Relaxed structures from a DFT study of self-trapped holes (a peroxide at charge +2) in amorphous In-Ga-Zn oxide (In:Ga:Zn = 1:1:2)

They can include metastable forms and reference structures, such as a clean host or a free molecule. Learned potentials proposed many of the starting structures, and made any amorphous part.

A periodic cell (Ga18In18O90Zn36, charge +2), relaxed in r2SCAN:
162
Lattice="12.6079 0 0 0 12.6079 0 0 0 12.6079" pbc="T T T"
Zn 9.178 10.926 0.007
O 3.313 12.021 0.006
O 9.834 0.102 0.107
Zn 7.827 3.566 0.118
O 1.671 6.153 0.056
O 5.127 9.822 0.148
O 11.003 9.635 0.171
Zn 5.343 11.944 0.211
O 11.635 6.858 0.309
O 8.212 9.319 0.304
O 1.525 10.014 0.429
In 9.778 7.824 0.62
O 2.546 3.223 0.836
O 7.195 11.939 0.824
Zn 11.688 0.411 0.916
O 7.713 5.465 0.869
Ga 6.211 6.468 0.85
In 2.566 1.046 1.033
Zn 3.004 6.767 1.232
Zn 3.433 10.156 1.246
Ga 12.493 9.865 1.251
Ga 8.463 0.572 1.379
Ga 10.729 3.774 1.428
O 12.517 4.394 1.42
Ga 0.301 6.203 1.414
Zn 6.771 9.999 1.439
O 8.006 2.315 1.59
O 4.523 1.465 1.815
O 11.256 2.058 1.84
In 4.577 3.612 1.811
O 4.636 5.833 1.765
O 6.323 7.862 2.087
O 12.084 11.46 2.057
O 3.361 8.383 2.328
O 9.561 8.048 2.624
O 12.513 8.591 2.556
O 4.46 11.231 2.634
In 1.031 3.182 2.708
O 9.854 4.73 2.668
Zn 7.971 4.93 2.746
O 1.447 1.146 2.818
O 1.58 6.308 2.768
O 9.288 0.138 2.971
O 6.208 3.85 3.245
Ga 4.798 7.465 3.165
Ga 4.783 0.34 3.277
Zn 7.267 2.171 3.437
Zn 1.648 8.259 3.378
O 7.233 10.287 3.399
O 3.012 3.597 3.532
In 7.731 8.271 3.717
In 10.487 1.705 3.792
Ga 10.966 8.355 3.764
Ga 12.154 11.294 3.875
O 6.431 0.537 4.042
O 12.04 3.389 4.121
Zn 5.352 10.356 4.089
Zn 10.884 5.035 4.205
Zn 2.564 5.365 4.178
Zn 8.023 11.917 4.167
O 7.545 6.176 4.264
O 8.781 2.66 4.539
O 11.619 6.794 4.454
O 1.314 11.252 4.53
O 11.853 0.325 4.648
Ga 1.689 0.465 4.566
O 4.29 6.268 4.607
O 5.522 8.505 4.564
O 3.594 0.625 4.696
O 11.182 9.959 4.683
In 5.951 4.912 5.03
Zn 3.512 2.529 5.199
O 1.746 8.318 5.272
O 9.15 8.319 5.277
O 1.56 1.945 5.824
O 1.401 5.04 5.776
O 8.962 11.885 5.935
In 8.832 6.432 6.032
In 0.425 6.896 5.95
O 4.752 10.808 6.032
In 12.555 3.315 6.101
O 10.233 4.865 6.067
Zn 9.755 10.007 6.093
Zn 1.772 10.123 6.053
O 4.572 3.845 6.217
In 4.582 7.755 6.295
Zn 10.841 12.591 6.286
O 10.777 1.945 6.507
In 8.877 3.213 6.516
O 3.827 9.774 6.581
O 7.303 4.9 6.694
Zn 3.06 4.932 6.958
Ga 4.041 12.246 7.026
O 2.177 12.027 7.23
Zn 7.935 0.27 7.31
O 4.133 1.415 7.334
O 6.429 7.817 7.357
O 7.341 2.044 7.516
O 3.183 6.808 7.507
Zn 5.526 2.723 7.634
O 11.847 6.99 7.614
O 11.21 11.335 7.743
In 2.085 1.598 7.926
Zn 7.29 9.367 8.033
O 9.298 9.452 7.957
O 1.355 9.559 8.026
O 12.202 3.782 8.075
Zn 10.682 5.163 8.183
O 9.081 6.538 8.163
O 2.445 3.722 8.337
O 7.575 11.299 8.38
In 7.04 6.091 8.49
In 10.982 1.947 8.62
O 9.486 3.504 8.558
Zn 10.327 7.96 8.613
Zn 0.565 7.957 8.701
In 0.489 11.471 8.709
O 4.602 11.527 8.708
O 0.291 0.983 8.823
Ga 9.55 11.192 8.797
In 3.259 9.951 8.875
O 9.496 0.453 9.109
Zn 0.896 4.61 9.191
O 5.181 5.758 9.274
Zn 7.831 3.049 9.438
O 5.568 3.074 9.654
In 3.314 6.541 9.65
Zn 3.634 3.199 9.825
O 1.215 6.447 9.778
Zn 6.293 11.463 9.773
O 11.7 8.374 9.998
O 2.642 1.59 10.129
O 6.522 9.427 10.133
O 2.28 11.329 10.13
O 11.057 5.335 10.215
O 3.749 8.498 10.247
O 7.493 4.951 10.29
Zn 3.738 0.032 10.361
O 9.545 10.456 10.547
O 12.437 11.187 10.745
Zn 0.692 1.581 10.765
O 11.236 2.037 10.756
Ga 5.616 4.853 10.873
Zn 8.17 8.932 10.947
O 5.569 0.131 11.024
Zn 9.49 1.032 11.028
O 3.483 4.792 10.992
Zn 9.171 5.559 11.027
Ga 11.26 9.848 10.968
O 0.683 3.716 11.076
Zn 12.201 6.748 11.062
O 7.974 2.224 11.205
Ga 11.387 3.802 11.179
O 9.267 7.426 11.248
Zn 6.041 1.958 11.295
Ga 5.269 8.667 11.317
O 5.595 6.875 11.788
Ga 1.477 11.406 11.802
Ga 2.048 4.422 12.128
O 0.812 0.512 12.444
O 5.695 3.665 12.4
O 10.004 4.096 12.376

A periodic cell (Ga18In18O90Zn36, charge +2), relaxed in HSE06:
162
Lattice="12.6079 0 0 0 12.6079 0 0 0 12.6079" pbc="T T T"
Zn 9.261 10.928 0.02
O 3.311 12.05 0.005
O 9.828 0.123 0.107
Zn 7.792 3.548 0.123
O 1.698 6.124 0.057
O 5.133 9.825 0.145
O 11.042 9.645 0.162
Zn 5.335 11.95 0.195
O 11.671 6.878 0.317
O 8.261 9.355 0.339
O 1.539 10.041 0.443
In 9.824 7.851 0.64
O 2.558 3.215 0.816
O 7.167 11.96 0.839
Zn 11.692 0.428 0.924
O 7.679 5.427 0.881
Ga 6.2 6.451 0.864
In 2.563 1.061 1.03
Zn 3.011 6.76 1.246
Ga 12.513 9.893 1.261
Zn 3.451 10.153 1.258
Ga 8.448 0.572 1.373
Ga 10.722 3.774 1.43
O 12.517 4.375 1.429
Ga 0.325 6.166 1.388
Zn 6.796 10.032 1.437
O 7.999 2.311 1.594
O 4.509 1.477 1.818
In 4.57 3.608 1.807
O 4.631 5.813 1.773
O 11.244 2.066 1.854
O 6.321 7.84 2.1
O 12.075 11.474 2.064
O 3.368 8.372 2.341
O 9.571 8.047 2.632
O 12.517 8.649 2.582
O 4.453 11.229 2.649
In 1.01 3.17 2.719
O 9.849 4.722 2.67
O 1.439 1.15 2.806
Zn 7.967 4.925 2.752
O 1.565 6.324 2.761
O 9.27 0.14 2.961
Ga 4.803 7.465 3.18
Ga 4.785 0.341 3.262
O 6.183 3.833 3.259
Zn 7.265 2.168 3.444
Zn 1.646 8.262 3.382
O 7.233 10.271 3.406
O 2.975 3.61 3.508
In 7.733 8.262 3.704
In 10.467 1.697 3.783
Ga 10.982 8.367 3.755
Ga 12.132 11.301 3.882
O 6.424 0.53 4.034
O 12.039 3.389 4.135
Zn 5.357 10.352 4.098
Zn 10.876 5.031 4.209
Zn 2.562 5.378 4.165
Zn 8.017 11.918 4.163
O 7.525 6.17 4.262
O 11.602 6.8 4.448
Ga 1.706 0.463 4.548
O 8.785 2.647 4.546
O 11.804 0.325 4.642
O 4.295 6.269 4.615
O 5.518 8.502 4.575
O 1.282 11.271 4.557
O 3.588 0.649 4.659
O 11.151 9.966 4.678
In 5.939 4.907 5.024
Zn 3.497 2.539 5.16
O 1.697 8.319 5.278
O 9.095 8.313 5.289
O 1.558 1.928 5.821
O 1.398 5.046 5.764
In 0.403 6.879 5.928
O 8.95 11.882 5.94
In 8.793 6.433 6.032
O 4.698 10.795 6.039
In 12.564 3.29 6.099
O 10.19 4.882 6.057
Zn 9.714 10.003 6.074
Zn 1.761 10.113 6.065
O 4.564 3.827 6.193
In 4.61 7.762 6.311
Zn 10.826 12.59 6.293
O 10.781 1.948 6.519
In 8.882 3.213 6.511
O 3.825 9.766 6.585
O 7.278 4.908 6.69
Zn 3.059 4.931 6.943
Ga 4.041 12.213 7.081
Zn 7.945 0.267 7.335
O 4.142 1.379 7.348
O 2.179 12.022 7.261
O 6.432 7.817 7.378
O 7.353 2.048 7.492
O 3.227 6.798 7.504
Zn 5.533 2.698 7.599
O 11.861 6.994 7.6
O 11.224 11.354 7.764
In 2.097 1.591 7.916
O 9.312 9.465 7.955
O 12.198 3.794 8.051
Zn 7.311 9.36 8.056
O 1.352 9.567 8.05
Zn 10.667 5.159 8.172
O 9.068 6.546 8.154
O 2.439 3.712 8.312
O 7.587 11.297 8.404
O 9.488 3.499 8.543
In 7.038 6.086 8.488
In 10.986 1.953 8.614
Zn 10.342 7.961 8.564
Zn 0.565 7.952 8.701
In 0.495 11.488 8.716
O 4.603 11.472 8.728
O 0.302 0.998 8.813
Ga 9.567 11.195 8.802
In 3.234 9.939 8.903
O 9.504 0.457 9.101
Zn 0.898 4.606 9.177
O 5.195 5.777 9.293
Zn 7.832 3.067 9.429
O 5.578 3.082 9.624
In 3.326 6.54 9.639
Zn 3.644 3.205 9.789
O 1.235 6.445 9.766
Zn 6.293 11.431 9.789
O 11.692 8.364 9.991
O 2.654 1.596 10.109
O 2.287 11.333 10.142
O 11.057 5.334 10.209
O 3.762 8.487 10.244
O 6.545 9.406 10.162
O 7.497 4.963 10.286
Zn 3.737 0.035 10.369
O 9.575 10.455 10.549
O 11.238 2.049 10.735
O 12.46 11.177 10.741
Zn 0.704 1.591 10.753
Ga 5.623 4.855 10.87
O 5.57 0.131 11.011
Zn 9.493 1.049 11.02
O 3.484 4.787 10.962
Zn 8.197 8.947 10.993
Ga 11.286 9.841 10.954
O 0.685 3.72 11.069
Zn 9.172 5.56 11.052
Zn 12.193 6.746 11.051
O 7.973 2.233 11.193
Ga 11.392 3.806 11.168
Zn 6.044 1.96 11.254
O 9.26 7.418 11.317
Ga 5.273 8.657 11.325
O 5.588 6.874 11.81
Ga 1.487 11.421 11.809
Ga 2.069 4.406 12.105
O 0.815 0.522 12.438
O 5.676 3.659 12.379
O 10.027 4.099 12.375

A periodic cell (Ga18In18O90Zn36, charge +1, net moment 1 μB), relaxed in r2SCAN:
162
Lattice="12.6079 0 0 0 12.6079 0 0 0 12.6079" pbc="T T T"
O 9.847 0.101 0.105
Zn 7.805 3.63 0.125
O 1.682 6.195 0.083
O 3.298 11.98 0.102
O 10.972 9.644 0.162
O 5.114 9.822 0.151
Zn 5.336 11.954 0.2
O 11.608 6.839 0.284
O 8.171 9.31 0.327
O 1.501 9.999 0.417
In 9.769 7.841 0.616
O 2.53 3.244 0.838
O 7.217 11.95 0.793
Zn 11.7 0.408 0.92
O 7.676 5.489 0.923
In 2.539 1.072 1.001
Ga 6.168 6.487 0.966
Ga 12.472 9.841 1.233
Ga 8.465 0.615 1.324
Zn 3.016 6.758 1.304
Zn 3.436 10.196 1.283
Ga 10.759 3.841 1.426
Ga 0.297 6.291 1.438
O 12.532 4.465 1.461
Zn 6.717 10.012 1.459
O 7.953 2.339 1.565
O 4.541 1.469 1.722
O 4.606 5.761 1.724
O 11.255 2.101 1.779
In 4.574 3.61 1.819
O 12.094 11.433 2.063
O 6.255 7.882 2.181
O 3.323 8.431 2.352
O 12.5 8.487 2.481
O 9.562 8.01 2.626
In 1.072 3.246 2.714
O 9.876 4.792 2.669
O 4.627 11.165 2.655
O 1.388 1.182 2.77
Zn 7.991 4.945 2.791
O 1.604 6.315 2.796
O 9.351 0.189 2.883
Ga 4.812 0.325 3.166
O 6.212 3.863 3.272
Ga 4.752 7.69 3.302
Zn 7.324 2.229 3.435
Zn 1.609 8.264 3.408
O 7.326 10.256 3.352
O 3.039 3.618 3.538
In 10.56 1.722 3.744
In 7.758 8.266 3.742
O 6.532 0.54 3.832
Ga 10.965 8.287 3.776
Ga 12.172 11.267 3.888
Zn 8.169 11.854 4.011
O 12.066 3.375 4.135
Zn 10.884 4.998 4.249
Zn 2.61 5.389 4.206
O 7.522 6.194 4.285
Zn 5.566 10.575 4.32
O 8.87 2.734 4.44
Ga 1.701 0.466 4.499
O 3.586 0.647 4.505
O 11.671 6.747 4.453
O 1.335 11.25 4.52
O 11.819 0.293 4.643
O 4.291 6.384 4.625
O 5.503 8.683 4.676
O 11.223 9.898 4.662
In 5.899 4.962 5.041
Zn 3.549 2.464 5.209
O 1.746 8.334 5.292
O 9.208 8.254 5.28
O 1.577 1.902 5.799
O 1.406 5.023 5.78
O 8.951 11.748 5.797
O 5.691 11.682 5.915
In 0.449 6.887 5.984
In 12.587 3.262 6.123
O 10.186 4.812 6.087
In 8.805 6.384 6.057
Zn 9.808 9.946 6.114
Zn 1.872 10.146 6.097
O 4.558 3.824 6.188
Zn 10.72 12.593 6.248
In 4.485 7.95 6.388
O 10.771 1.929 6.511
In 8.832 3.094 6.485
O 7.266 4.88 6.694
O 3.768 9.873 6.806
Zn 7.346 12.51 6.751
O 7.274 1.793 6.99
Zn 3.075 4.9 6.953
Ga 4.173 11.999 6.985
O 4.134 1.273 7.194
O 2.213 11.987 7.241
O 6.38 7.817 7.399
Zn 5.582 2.512 7.493
O 3.16 6.768 7.507
O 11.798 6.976 7.599
O 11.135 11.357 7.708
In 2.177 1.504 7.906
O 9.271 9.447 7.967
O 12.158 3.769 8.079
Zn 7.268 9.36 8.06
O 1.232 9.571 8.082
Zn 10.629 5.116 8.162
O 9.035 6.503 8.186
O 2.459 3.683 8.327
O 7.564 11.317 8.334
O 9.36 3.427 8.54
In 6.974 6.064 8.475
In 10.955 1.913 8.628
Zn 10.271 7.94 8.62
Zn 0.489 7.955 8.713
In 0.43 11.48 8.685
O 0.326 0.999 8.81
Ga 9.471 11.257 8.772
O 4.618 11.535 8.784
In 3.198 9.956 8.874
O 9.568 0.445 9.246
Zn 0.907 4.556 9.175
O 5.144 5.738 9.334
O 5.696 2.908 9.459
Zn 7.758 3.166 9.532
In 3.255 6.544 9.631
Zn 3.781 3.251 9.749
O 1.16 6.421 9.764
Zn 6.322 11.509 9.765
O 11.63 8.36 10.01
O 2.722 1.65 10.135
O 6.503 9.441 10.143
O 2.28 11.371 10.145
O 11.012 5.322 10.183
Zn 3.766 0.053 10.289
O 3.717 8.487 10.256
O 7.445 5.031 10.357
O 9.484 10.462 10.539
Zn 0.74 1.612 10.731
O 12.422 11.166 10.729
O 11.264 2.069 10.756
Ga 11.204 9.864 10.949
O 5.575 0.155 11.047
O 3.475 4.8 10.988
Ga 5.591 5.086 11.036
Zn 9.173 5.583 11.016
Zn 12.166 6.737 11.046
Zn 8.139 8.937 10.96
Zn 9.508 1.077 11.065
O 0.684 3.749 11.086
Ga 11.389 3.822 11.181
Zn 6.03 1.995 11.261
O 7.982 2.268 11.272
O 9.24 7.441 11.256
Ga 5.233 8.695 11.309
Ga 1.463 11.395 11.796
O 5.597 6.905 11.863
Ga 2.047 4.463 12.136
O 5.681 3.698 12.347
O 0.81 0.515 12.409
O 10.007 4.139 12.382
Zn 9.103 10.944 12.591

A periodic cell (Ga18In18O90Zn36, charge +1, net moment 1 μB), relaxed in HSE06:
162
Lattice="12.6079 0 0 0 12.6079 0 0 0 12.6079" pbc="T T T"
O 9.838 0.13 0.105
O 1.729 6.138 0.074
O 5.132 9.817 0.149
O 3.308 12.004 0.09
Zn 7.744 3.58 0.15
O 11.019 9.664 0.151
Zn 5.341 11.962 0.19
O 11.677 6.881 0.302
O 8.233 9.332 0.345
O 1.52 10.031 0.422
In 9.839 7.878 0.634
O 2.543 3.213 0.817
O 7.21 11.954 0.798
Zn 11.697 0.426 0.915
O 7.644 5.432 0.94
In 2.545 1.066 1.011
Ga 6.163 6.45 0.981
Ga 12.498 9.891 1.24
Ga 8.454 0.615 1.334
Zn 3.028 6.754 1.304
Zn 3.449 10.193 1.271
Ga 10.745 3.822 1.431
O 12.535 4.411 1.447
Ga 0.343 6.203 1.385
Zn 6.758 10.019 1.43
O 7.945 2.325 1.603
O 4.599 5.73 1.729
O 4.524 1.475 1.764
O 11.254 2.097 1.809
In 4.558 3.597 1.827
O 12.09 11.47 2.068
O 6.254 7.846 2.192
O 3.338 8.415 2.351
O 12.511 8.62 2.547
O 9.594 8.019 2.63
In 1.034 3.199 2.721
O 9.877 4.784 2.663
O 4.574 11.189 2.654
O 1.404 1.164 2.778
Zn 7.984 4.871 2.8
O 1.575 6.34 2.777
O 9.327 0.176 2.89
Ga 4.793 0.333 3.198
O 6.174 3.82 3.299
Ga 4.754 7.666 3.312
O 7.322 10.218 3.342
Zn 1.619 8.279 3.403
Zn 7.282 2.171 3.482
O 2.984 3.621 3.516
In 10.524 1.709 3.745
In 7.777 8.229 3.704
Ga 11.004 8.325 3.757
O 6.472 0.475 3.943
Ga 12.146 11.274 3.889
Zn 8.145 11.835 4.016
O 12.055 3.377 4.144
Zn 10.88 5.011 4.242
Zn 2.591 5.398 4.18
Zn 5.549 10.534 4.225
O 7.511 6.169 4.268
Ga 1.689 0.455 4.515
O 3.567 0.64 4.541
O 8.856 2.714 4.45
O 11.645 6.773 4.457
O 1.298 11.254 4.546
O 11.795 0.302 4.636
O 4.288 6.366 4.619
O 5.463 8.679 4.686
O 11.175 9.924 4.67
In 5.887 4.955 5.034
Zn 3.504 2.487 5.176
O 1.732 8.322 5.296
O 9.124 8.253 5.299
O 1.556 1.905 5.801
O 1.399 5.038 5.766
O 8.949 11.757 5.807
O 5.67 11.664 5.903
In 8.771 6.378 6.046
In 0.431 6.882 5.959
In 12.573 3.258 6.119
O 10.156 4.827 6.072
Zn 9.751 9.939 6.095
Zn 1.853 10.127 6.108
O 4.538 3.817 6.165
Zn 10.736 12.585 6.258
In 4.492 7.975 6.406
O 10.773 1.929 6.522
In 8.842 3.1 6.476
O 7.236 4.902 6.691
O 3.776 9.911 6.808
Zn 7.442 12.562 6.812
Zn 3.069 4.919 6.936
O 7.275 1.824 6.991
Ga 4.104 12.004 7.022
O 4.125 1.257 7.222
O 2.177 12.012 7.254
O 6.364 7.833 7.422
Zn 5.566 2.519 7.471
O 3.199 6.782 7.511
O 11.826 6.993 7.588
O 11.159 11.379 7.736
In 2.165 1.531 7.903
O 9.288 9.463 7.971
O 12.154 3.782 8.06
Zn 7.298 9.346 8.087
O 1.255 9.583 8.098
Zn 10.6 5.107 8.162
O 9.026 6.518 8.166
O 2.451 3.695 8.304
O 7.572 11.315 8.341
O 9.365 3.428 8.519
In 6.972 6.075 8.469
In 10.955 1.915 8.625
Zn 10.299 7.942 8.564
Zn 0.502 7.963 8.715
In 0.449 11.498 8.686
O 0.328 1.014 8.807
Ga 9.494 11.261 8.779
O 4.622 11.511 8.777
In 3.202 9.949 8.89
O 9.567 0.452 9.236
Zn 0.901 4.572 9.161
O 5.16 5.767 9.347
O 5.695 2.93 9.432
Zn 7.767 3.191 9.527
In 3.271 6.547 9.627
Zn 3.781 3.26 9.716
O 1.185 6.432 9.758
Zn 6.322 11.481 9.77
O 11.63 8.365 9.999
O 2.728 1.655 10.104
O 2.299 11.37 10.146
O 11.017 5.323 10.184
O 3.745 8.484 10.25
O 6.54 9.419 10.17
Zn 3.772 0.062 10.28
O 7.454 5.051 10.345
O 9.515 10.463 10.541
Zn 0.748 1.617 10.722
O 11.264 2.08 10.738
O 12.453 11.164 10.718
Ga 11.235 9.87 10.937
O 5.58 0.15 11.032
O 3.486 4.795 10.955
Ga 5.606 5.084 11.029
Zn 12.15 6.745 11.03
Zn 8.185 8.931 10.993
Zn 9.504 1.099 11.056
O 0.694 3.746 11.071
Zn 9.17 5.568 11.074
Zn 6.035 1.995 11.206
Ga 11.405 3.825 11.171
O 7.975 2.282 11.252
O 9.262 7.42 11.325
Ga 5.255 8.678 11.315
Ga 1.483 11.412 11.79
O 5.599 6.895 11.884
Ga 2.084 4.42 12.106
O 5.657 3.687 12.325
O 0.821 0.523 12.405
O 10.042 4.138 12.38
Zn 9.153 10.961 12.586
